Relaxed structures: In0.8125Ga0.1875As0.5625P0.4375/In0.9375Ga0.0625P on InP(001)

Each layer is strained to the substrate's lattice, and an alloy is one quasirandom cell.

A superlattice of the two layers (As14Ga6In42P34), relaxed in r2SCAN:
96
Lattice="8.3226 0 0 0 8.3226 0 0 0 35.2989" pbc="T T T"
In 4.175 0 0.731
In 0.022 4.166 0.754
Ga 4.135 4.168 0.752
In 8.299 8.317 0.774
P 2.183 4.146 2.116
As 6.145 4.234 2.215
As 2.097 0.026 2.275
As 6.214 8.242 2.36
In 2.125 2.182 3.739
In 2.117 6.154 3.665
Ga 6.197 6.192 3.718
In 6.211 2.125 3.788
As 8.239 6.213 5.1
P 0.022 2.108 5.172
As 4.237 6.127 5.208
P 4.151 2.201 5.284
In 0.032 0.03 6.638
In 4.136 0.029 6.623
Ga 4.174 4.128 6.671
In 8.31 4.132 6.683
P 6.128 4.137 8.038
P 2.194 4.154 8.018
P 2.103 0.017 8.135
As 6.226 0.022 8.169
In 2.133 6.208 9.528
In 2.163 2.127 9.591
In 6.157 2.174 9.647
In 6.189 6.15 9.584
As 0.016 6.197 11.047
As 0.006 2.118 11.077
P 4.153 2.201 11.215
As 4.14 6.129 11.199
In 4.177 0.039 12.588
Ga 4.119 4.123 12.641
In 8.294 8.307 12.573
In 0.038 4.168 12.673
P 2.192 4.131 14.042
As 2.072 0.027 14.099
As 6.138 4.224 14.103
As 6.239 8.246 14.188
In 2.113 6.185 15.534
In 2.102 2.135 15.629
Ga 6.209 6.211 15.567
In 6.23 2.099 15.659
As 4.25 6.232 17.044
As 8.235 6.207 16.978
P 0.013 2.106 17.087
P 4.156 2.086 17.125
In 8.318 0.013 18.535
In 4.168 0.022 18.593
In 4.176 4.134 18.613
In 8.308 4.141 18.594
P 2.068 0.003 20.038
P 6.258 0.013 20.044
P 6.248 4.146 20.08
P 2.076 4.154 20.058
In 2.075 2.075 21.548
In 6.249 2.07 21.543
In 2.078 6.245 21.509
In 6.248 6.25 21.505
P 4.175 2.077 23.018
P 8.311 2.078 23.029
P 4.165 6.245 22.966
P 8.322 6.244 22.974
In 4.184 4.185 24.463
In 8.302 4.186 24.468
In 4.183 8.298 24.466
In 8.302 8.297 24.47
P 2.081 4.164 25.896
P 2.082 8.32 25.892
P 6.243 4.266 25.984
P 6.242 8.218 25.98
In 2.078 2.077 27.347
In 6.245 2.078 27.344
Ga 6.243 6.245 27.348
In 2.078 6.246 27.351
P 4.264 6.247 28.706
P 8.219 6.256 28.719
P 4.163 2.077 28.794
P 8.321 2.068 28.809
In 4.18 4.184 30.21
In 8.303 4.185 30.212
In 4.185 8.302 30.225
In 8.297 8.3 30.265
P 2.081 4.179 31.656
P 6.241 4.168 31.69
P 2.101 8.309 31.697
P 6.219 8.319 31.75
In 2.099 2.101 33.149
In 6.223 2.111 33.173
In 2.101 6.226 33.164
In 6.219 6.214 33.188
P 8.32 2.076 34.604
P 0.006 6.246 34.6
P 4.164 2.194 34.681
P 4.152 6.135 34.682
